Crystal record: Ra3Sr3Se2O4 (P-1)

This crystal was built from RaSrS2 (R-3m; itself a constructed crystal) by replacing 66.7% of the S by O in an ordered pattern, then replacing S by Se.

Method
Structure relaxed by r2SCAN in our DFT code. Also run on that structure: the hybrid HSE06 (VASP).

Computing times, on virtual CPUs of a shared AMD EPYC server
Method | k-points | One run
r2SCAN (our DFT code) | 5×5×4 | 2.8 min on 2 CPUs
r2SCAN+rVV10 (VASP) | 5×5×4 | not given
mBEEF (VASP) | 5×5×4 | not given
HSE06 (VASP) | 3×3×2 | not given
LC-ωPBE (VASP) | 3×3×2 | not given
One run is the wall time to compute the 12-atom cell from scratch, at fixed geometry with those k-points, plus any analysis of its bands, orbitals and charges, which differs between methods.

An atom moved by 0.8 Å as the cell relaxed, so its bonds may not be those that it was built with. The cell's proportions changed by 32% as it relaxed. Spin-orbit coupling is left out of the properties listed below, though the crystal holds Ra.

Structure
The crystal is triclinic (P-1). Its primitive cell in fractional coordinates:
a, b, c = 6.645, 7.905, 6.934 Å; α, β, γ = 76.09°, 102.78°, 109.23°
Se 0.1348 0.0058 0.6801
Se 0.5318 0.3276 0.3199
O 0.5172 0.6068 0.6883
O 0.9958 0.4503 0.7804
O 0.6708 0.8831 0.2196
O 0.1495 0.7265 0.3117
Sr 0.8333 0.6667 0.5
Sr 0.1755 0.4303 0.5289
Sr 0.4912 0.903 0.4711
Ra 0.0397 0.0278 0.1231
Ra 0.3333 0.6667 0
Ra 0.6269 0.3055 0.8769

Properties
Property | Method and value
Band gap (eV) | r2SCAN gives 2.28, HSE06 gives 2.76
Formation energy (eV/atom) | r2SCAN gives −2.455
Volume per atom (Å³) | r2SCAN gives 27.49
Mean static permittivity | r2SCAN gives 15.9

In r2SCAN the gap is direct; the valence edge is mainly Se p. LC-ωPBE typically makes a semiconductor's gap 4.5 eV too wide. The hybrid LC-ωPBE in the program VASP disagrees on the band gap, giving 7.52 eV. The machine-learned potential PET-MAD-S 1.6 has no result, as it relaxes the crystal to another structure.

Stability
At 0 K, r2SCAN finds no imaginary vibration at the zone centre.